Relaxed structures: SrCaHf2O6

One point defect at a time was put into SrCaHf2O6: O vacancy (site 1 of 3); O interstitial; H interstitial. The perfect cell has 30 atoms. Its lattice was held, and the atoms relaxed.

SrCaHf2O6 (Imm2), relaxed in r2SCAN+rVV10:
{"group": "Imm2", "cell": {"a": 5.742, "b": 8.018, "c": 5.718}, "sites": [["Ca", "2b", 0, 0.5, 0.9671], ["Hf", "4d", 0, 0.2502, 0.4892], ["O", "2a", 0, 0, 0.5746], ["O", "2b", 0, 0.5, 0.3812], ["O", "8e", 0.2413, 0.3035, 0.75], ["Sr", "2a", 0, 0, 0]]}

A neutral O vacancy (site 1 of 3) in SrCaHf2O6 (Imm2), 30-atom cell, relaxed in r2SCAN:
29
Lattice="5.7584 0 0 0 -8.0414 0 -2.8792 4.0207 -8.5953" pbc="T T T"
O 0.134 -0.003 -8.206
O 1.511 -2.395 -7.279
O 1.511 2.39 -7.279
O -1.27 -2.45 -7.062
O -1.27 2.444 -7.062
O 2.902 -0.003 -6.408
Ca 0.22 -4.023 -5.927
Hf 2.919 -2.007 -5.799
Hf 2.919 2.002 -5.799
Sr 0.017 -0.003 -5.736
O 2.739 -4.023 -5.329
O 1.482 -1.622 -4.31
O 4.28 -1.565 -4.3
O 1.482 1.617 -4.31
O 4.28 1.56 -4.3
O 0.066 -4.023 -3.537
Ca 2.877 -0.003 -3.035
Hf -0.03 -6.037 -2.938
Sr 2.753 -4.023 -2.876
Hf -0.03 -2.01 -2.938
O 4.249 -5.644 -1.552
O 4.249 -2.403 -1.552
O 1.264 -5.634 -1.339
O 1.264 -2.413 -1.339
O 2.808 -0.003 -0.639
Ca 5.533 -4.023 -0.182
Hf 2.86 -6.041 -0.065
Hf 2.86 -2.005 -0.065
Sr 0.098 -0.003 -0.017

A neutral O vacancy (site 1 of 3) in SrCaHf2O6 (Imm2), 30-atom cell, relaxed in PBEsol:
29
Lattice="5.7415 0 0 0 -8.0099 0 -2.8708 4.005 -8.559" pbc="T T T"
O 0.145 -0.003 -8.154
O 1.523 -2.397 -7.265
O 1.523 2.392 -7.265
O -1.249 -2.454 -7.019
O -1.249 2.448 -7.019
O 2.893 -0.003 -6.397
Ca 0.244 -4.008 -5.911
Hf 2.914 -1.998 -5.775
Hf 2.914 1.992 -5.775
Sr 0.019 -0.003 -5.7
O 2.719 -4.008 -5.295
O 1.476 -1.608 -4.295
O 4.267 -1.541 -4.279
O 4.267 1.536 -4.279
O 1.476 1.603 -4.295
O 0.092 -4.008 -3.534
Ca 2.858 -0.003 -3.021
Hf -0.035 -6.006 -2.926
Sr 2.721 -4.008 -2.859
Hf -0.035 -2.009 -2.926
O 4.222 -5.604 -1.559
O 4.222 -2.411 -1.559
O 1.245 -5.603 -1.32
O 1.245 -2.412 -1.32
O 2.782 -0.003 -0.65
Ca 5.499 -4.008 -0.183
Hf 2.852 -6.018 -0.063
Hf 2.852 -1.997 -0.063
Sr 0.12 -0.003 -0.01

A neutral O vacancy (site 1 of 3) in SrCaHf2O6 (Imm2), 30-atom cell, relaxed in r2SCAN+rVV10:
29
Lattice="5.7423 0 0 0 -8.018 0 -2.8711 4.009 -8.5772" pbc="T T T"
O 0.134 -0.003 -8.187
O 1.51 -2.389 -7.268
O 1.51 2.384 -7.268
O -1.261 -2.45 -7.043
O -1.261 2.445 -7.043
O 2.896 -0.003 -6.402
Ca 0.221 -4.012 -5.909
Hf 2.913 -2.001 -5.788
Hf 2.913 1.996 -5.788
Sr 0.019 -0.003 -5.727
O 2.728 -4.012 -5.314
O 1.48 -1.614 -4.3
O 4.269 -1.556 -4.292
O 1.48 1.609 -4.3
O 4.269 1.55 -4.292
O 0.065 -4.012 -3.53
Ca 2.871 -0.003 -3.027
Hf -0.029 -6.022 -2.931
Sr 2.745 -4.012 -2.87
Hf -0.029 -2.001 -2.931
O 4.231 -5.626 -1.553
O 4.231 -2.397 -1.553
O 1.253 -5.616 -1.33
O 1.253 -2.408 -1.33
O 2.799 -0.003 -0.644
Ca 5.515 -4.012 -0.182
Hf 2.851 -6.025 -0.064
Hf 2.851 -1.998 -0.064
Sr 0.098 -0.003 -0.019

A neutral O interstitial in SrCaHf2O6 (Imm2), 30-atom cell, relaxed in r2SCAN:
31
Lattice="5.7584 0 0 0 -8.0414 0 -2.8792 4.0207 -8.5953" pbc="T T T"
Sr 2.748 -3.955 -8.592
O -0.157 0.03 -8.179
O -1.634 2.382 -7.361
O -1.515 -2.335 -7.235
O 1.215 -2.461 -6.971
O 1.193 2.523 -7.034
O 2.762 0.009 -6.368
Ca -0.301 -4.043 -5.865
Hf 2.812 -2.005 -5.774
Sr 0.017 -0.134 -5.754
Hf 2.712 2.029 -5.83
O 3.031 -4.023 -5.312
O -1.191 1.745 -4.732
O 1.413 -1.637 -4.301
O 1.434 1.536 -4.338
O 4.186 -1.571 -4.217
O -0.083 -4.003 -3.459
O 3.848 -6.245 -3.444
Hf 0.08 -5.992 -2.857
Sr 2.997 -3.934 -2.852
Hf -0.036 -1.996 -2.882
Ca 2.575 -0.103 -2.931
O 0.147 0.02 -2.429
O 1.611 -5.596 -1.566
O 1.543 -2.352 -1.573
O 4.493 -2.386 -1.261
O 4.675 -5.62 -1.064
O 2.934 0.033 -0.619
Ca 0.273 -3.974 -0.11
Hf 2.944 -6.009 -0.04
Hf 2.85 -1.976 -0.037

A neutral O interstitial in SrCaHf2O6 (Imm2), 30-atom cell, relaxed in PBEsol:
31
Lattice="5.7415 0 0 0 -8.0099 0 -2.8708 4.005 -8.559" pbc="T T T"
Sr 2.73 -3.938 -8.551
O -0.164 0.029 -8.131
O -1.627 2.387 -7.327
O -1.515 -2.338 -7.211
O 1.19 2.533 -7.003
O 1.204 -2.459 -6.937
O 2.754 0.01 -6.357
Ca -0.312 -4.026 -5.847
Hf 2.805 -1.995 -5.751
Hf 2.704 2.022 -5.805
Sr 0.021 -0.137 -5.725
O 3.03 -4.007 -5.276
O -1.188 1.727 -4.704
O 1.407 -1.621 -4.283
O 1.427 1.507 -4.323
O 4.17 -1.552 -4.197
O -0.094 -3.987 -3.46
O 3.828 -6.219 -3.425
Hf -0.038 -1.988 -2.868
Ca 2.56 -0.103 -2.921
Hf 0.078 -5.967 -2.849
Sr 3.001 -3.917 -2.836
O 0.151 0.02 -2.403
O 1.612 -5.559 -1.567
O 1.544 -2.354 -1.57
O 4.488 -2.392 -1.247
O 4.668 -5.593 -1.056
O 2.934 0.032 -0.63
Ca 0.281 -3.962 -0.115
Hf 2.936 -5.985 -0.042
Hf 2.843 -1.967 -0.036

A neutral O interstitial in SrCaHf2O6 (Imm2), 30-atom cell, relaxed in r2SCAN+rVV10:
31
Lattice="5.7423 0 0 0 -8.018 0 -2.8711 4.009 -8.5772" pbc="T T T"
Sr 2.74 -3.946 -8.57
O -0.157 0.029 -8.162
O -1.632 2.375 -7.346
O -1.51 -2.331 -7.221
O 1.212 -2.457 -6.958
O 1.191 2.518 -7.011
O 2.761 0.009 -6.355
Ca -0.297 -4.03 -5.849
Hf 2.804 -2 -5.761
Hf 2.708 2.022 -5.804
Sr 0.015 -0.138 -5.746
O 3.023 -4.011 -5.293
O -1.17 1.749 -4.733
O 1.405 -1.633 -4.293
O 1.423 1.512 -4.328
O 4.168 -1.562 -4.203
O 3.825 -6.22 -3.46
O -0.082 -3.991 -3.456
Hf 0.075 -5.975 -2.853
Hf -0.038 -1.99 -2.873
Ca 2.569 -0.105 -2.924
Sr 2.989 -3.917 -2.841
O 0.133 0.021 -2.418
O 1.61 -5.581 -1.571
O 1.542 -2.34 -1.571
O 4.486 -2.385 -1.249
O 4.662 -5.598 -1.068
O 2.93 0.032 -0.622
Ca 0.272 -3.958 -0.107
Hf 2.935 -5.992 -0.043
Hf 2.844 -1.968 -0.031

A neutral H interstitial in SrCaHf2O6 (Imm2), 30-atom cell, relaxed in r2SCAN:
31
Lattice="5.7584 0 0 0 -8.0414 0 -2.8792 4.0207 -8.5953" pbc="T T T"
O -0.13 0.005 -8.157
O -1.501 -2.494 -7.21
O -1.501 2.505 -7.21
O 1.318 -2.435 -7.056
O 1.318 2.446 -7.056
O 2.915 0.005 -6.429
Ca -0.147 -4.015 -5.994
Hf 2.865 -1.919 -5.786
Hf 2.865 1.93 -5.786
Sr 0.033 0.005 -5.697
O 2.611 -4.015 -5.108
H 1.749 -4.015 -4.621
O -1.416 -1.686 -4.358
O -1.416 1.696 -4.358
O 1.556 -1.469 -4.265
O 1.556 1.48 -4.265
O 0.2 -4.015 -3.606
Ca 3.064 0.005 -3.003
Hf 0.088 -6.034 -2.926
Hf 0.088 -1.997 -2.926
Sr 3.06 -4.015 -2.649
O -0.154 0.005 -2.479
O 1.495 -5.629 -1.477
O 1.495 -2.402 -1.477
O 4.472 -5.599 -1.354
O 4.472 -2.432 -1.354
O 2.966 0.005 -0.628
Ca 0.201 -4.015 -0.214
Hf 2.901 -6.041 -0.018
Hf 2.901 -1.99 -0.018
Sr 5.669 0.005 -0.028

A neutral H interstitial in SrCaHf2O6 (Imm2), 30-atom cell, relaxed in PBEsol:
31
Lattice="5.7415 0 0 0 -8.0099 0 -2.8708 4.005 -8.559" pbc="T T T"
O -0.131 0.005 -8.111
O -1.487 -2.495 -7.178
O -1.487 2.505 -7.178
O 1.329 -2.435 -7.045
O 1.329 2.445 -7.045
O 2.913 0.005 -6.399
Ca -0.112 -4 -5.998
Hf 2.856 -1.925 -5.757
Hf 2.856 1.935 -5.757
Sr 0.026 0.005 -5.667
O 2.545 -4 -5.062
H 1.667 -4 -4.534
O -1.415 -1.679 -4.331
O -1.415 1.69 -4.331
O 1.547 -1.444 -4.25
O 1.547 1.455 -4.25
O 0.255 -4 -3.629
Ca 3.057 0.005 -3.004
Hf 0.089 -6.01 -2.914
Hf 0.089 -1.99 -2.914
Sr 3.043 -4 -2.636
O -0.156 0.005 -2.459
O 1.489 -5.59 -1.47
O 1.489 -2.409 -1.47
O 4.462 -5.56 -1.354
O 4.462 -2.44 -1.354
O 2.962 0.005 -0.643
Ca 0.201 -4 -0.204
Hf 2.895 -6.015 -0.023
Hf 2.895 -1.984 -0.023
Sr 5.656 0.005 -0.024

A neutral H interstitial in SrCaHf2O6 (Imm2), 30-atom cell, relaxed in r2SCAN+rVV10:
31
Lattice="5.7423 0 0 0 -8.018 0 -2.8711 4.009 -8.5772" pbc="T T T"
O -0.128 0.005 -8.134
O -1.502 -2.488 -7.202
O -1.502 2.499 -7.202
O 1.308 -2.435 -7.035
O 1.308 2.446 -7.035
O 2.907 0.005 -6.421
Ca -0.158 -4.004 -5.975
Hf 2.855 -1.916 -5.775
Hf 2.855 1.926 -5.775
Sr 0.032 0.005 -5.684
O 2.603 -4.004 -5.096
H 1.737 -4.004 -4.609
O -1.411 -1.687 -4.35
O 1.554 -1.458 -4.254
O 1.554 1.469 -4.254
O -1.411 1.698 -4.35
O 0.206 -4.004 -3.605
Ca 3.053 0.005 -2.996
Hf 0.091 -6.015 -2.918
Hf 0.091 -1.993 -2.918
Sr 3.059 -4.004 -2.65
O -0.159 0.005 -2.474
O 1.498 -5.607 -1.478
O 1.498 -2.401 -1.478
O 4.467 -5.579 -1.345
O 4.467 -2.428 -1.345
O 2.957 0.005 -0.633
Ca 0.203 -4.004 -0.208
Hf 2.894 -6.023 -0.017
Hf 2.894 -1.984 -0.017
Sr 5.649 0.005 -0.03
